Relaxed structures: P42/mnm TaO2(100) on Ia-3 Dy2O3(110)

11 cells of TaO2(100) on 2 of Dy2O3(110), with [02-1] along [001]; the film is strained by +4.2% and −2.3% in the plane and −1.2% along its normal. The learned potential PET-MAD placed the film on the substrate, for up to three pairs of terminations. DFT then relaxed up to 6 Å on each side of the interface, with the rest of the substrate held and the rest of the film rigid, and the same atoms of each slab alone.

The strained slab of P42/mnm TaO2(100) alone (110 O and 55 Ta atoms), relaxed in r2SCAN+rVV10:
165
Lattice="6.1025 8.6302 0 -12.205 8.6302 0 0 0 25.6" pbc="T T F"
O -1.855 1.842 6.486
O 2.915 5.512 6.569
O -2.309 12.761 6.769
O -8.203 11.557 6.981
O -3.079 4.328 7.138
O 0.566 7.634 7.108
O -6.312 9.243 7.109
O -0.993 9.999 7.092
O -4.221 14.88 7.092
O -6.311 16.883 7.121
O -4.593 6.999 7.166
Ta 4.204 8.952 7.657
Ta 2.219 6.765 7.794
Ta -1.794 3.081 7.969
Ta -7.003 10.675 8.101
Ta -1.334 11.714 8.057
Ta -4.823 16.332 8.149
Ta -3.51 5.825 8.199
Ta 0.224 9.102 8.197
Ta -8.656 13.134 8.153
Ta -2.923 13.903 8.235
Ta -4.904 8.559 8.406
O -0.127 3.355 8.828
O 2.168 8.927 8.76
O -5.153 10.557 8.837
O -8.983 7.229 8.907
O -3.188 7.742 8.946
O 0.458 11.097 8.88
O -6.806 12.633 8.879
O -1.032 13.503 8.893
O -1.764 5.653 8.993
O 3.835 6.342 8.986
O -10.526 9.408 8.954
O -2.321 10.706 9.362
O -9.621 12.074 9.408
O -2.949 2.866 9.496
O -4.616 5.104 9.532
O 1.02 6.064 9.47
O -6.078 7.625 9.515
O -7.946 9.825 9.493
O -4.042 12.981 9.459
O -5.667 15.334 9.488
O -0.695 8.291 9.604
O 4.68 8.8 9.565
Ta 0.822 4.146 10.363
Ta -6.397 5.763 10.534
Ta -0.703 6.326 10.482
Ta -7.916 7.893 10.479
Ta -2.553 8.886 10.474
Ta 3.045 9.651 10.531
Ta -9.781 10.299 10.496
Ta -4.044 10.994 10.46
Ta 1.456 11.815 10.526
Ta -5.811 13.491 10.484
Ta 4.8 7.029 10.61
O 0.785 2.237 11.418
O 3.013 7.732 11.449
O 1.274 9.981 11.44
O -0.843 4.569 11.491
O -2.483 6.96 11.502
O -9.71 8.513 11.468
O -5.816 11.615 11.463
O -0.322 12.491 11.467
O -7.485 13.794 11.526
O -8.106 6.153 11.555
O -4.211 9.277 11.619
O -1.975 1.847 11.913
O -3.679 4.194 11.938
O 1.933 4.957 11.872
O -5.257 6.551 11.925
O -6.992 8.933 11.926
O -1.413 9.719 11.922
O -8.629 11.207 11.882
O -3.069 12.045 11.886
O -4.749 14.382 11.903
O -6.426 16.754 11.917
O 0.218 7.341 11.963
Ta -0.265 1.315 12.935
Ta -1.929 3.669 12.935
Ta -3.593 6.022 12.935
Ta 1.954 6.807 12.935
Ta -5.258 8.376 12.935
Ta 0.29 9.161 12.935
Ta -6.922 10.73 12.935
Ta -1.374 11.514 12.935
Ta -8.586 13.084 12.935
Ta -3.038 13.868 12.935
Ta -4.703 16.222 12.935
O -0.226 3.123 13.994
O -1.89 5.476 13.994
O 3.657 6.261 13.994
O -9.102 7.046 13.994
O -3.555 7.83 13.994
O 1.993 8.615 13.994
O -10.767 9.399 13.994
O -5.219 10.184 13.994
O 0.329 10.969 13.994
O -6.883 12.538 13.994
O -1.336 13.322 13.994
O -2.961 2.756 14.397
O -4.625 5.11 14.397
O 0.923 5.895 14.397
O -6.289 7.464 14.397
O -0.741 8.248 14.397
O 4.806 9.033 14.397
O -7.953 9.818 14.397
O -2.406 10.602 14.397
O -9.618 12.171 14.397
O -4.07 12.956 14.397
O -5.734 15.31 14.397
Ta 0.83 4.046 15.372
Ta -6.382 5.615 15.372
Ta -0.834 6.4 15.372
Ta 4.714 7.184 15.372
Ta -8.046 7.969 15.372
Ta -2.498 8.754 15.372
Ta 3.05 9.538 15.372
Ta -9.71 10.323 15.372
Ta -4.162 11.107 15.372
Ta 1.385 11.892 15.372
Ta -5.827 13.461 15.372
O 0.753 2.208 16.434
O -0.911 4.561 16.434
O -8.123 6.13 16.434
O -2.576 6.915 16.434
O 2.972 7.7 16.434
O -9.788 8.484 16.434
O -4.24 9.269 16.434
O 1.308 10.053 16.434
O -5.904 11.622 16.434
O -0.357 12.407 16.434
O -7.569 13.976 16.434
O -2.114 1.708 17.006
O -3.778 4.062 17.006
O 1.769 4.846 17.006
O -5.443 6.416 17.006
O 0.105 7.2 17.006
O -7.107 8.769 17.006
O -1.559 9.554 17.006
O -8.771 11.123 17.006
O -3.224 11.908 17.006
O -4.888 14.261 17.006
O -6.552 16.615 17.006
Ta -0.275 1.274 17.736
Ta -1.939 3.628 17.736
Ta -3.603 5.981 17.736
Ta 1.944 6.766 17.736
Ta -5.268 8.335 17.736
Ta 0.28 9.12 17.736
Ta -6.932 10.689 17.736
Ta -1.384 11.473 17.736
Ta -8.596 13.042 17.736
Ta -3.049 13.827 17.736
Ta -4.713 16.181 17.736
O -0.777 2.672 18.971
O -2.442 5.026 18.971
O 3.106 5.811 18.971
O -4.106 7.38 18.971
O 1.442 8.164 18.971
O -11.318 8.949 18.971
O -5.77 9.733 18.971
O -0.223 10.518 18.971
O -7.435 12.087 18.971
O -1.887 12.872 18.971
O -3.551 15.226 18.971
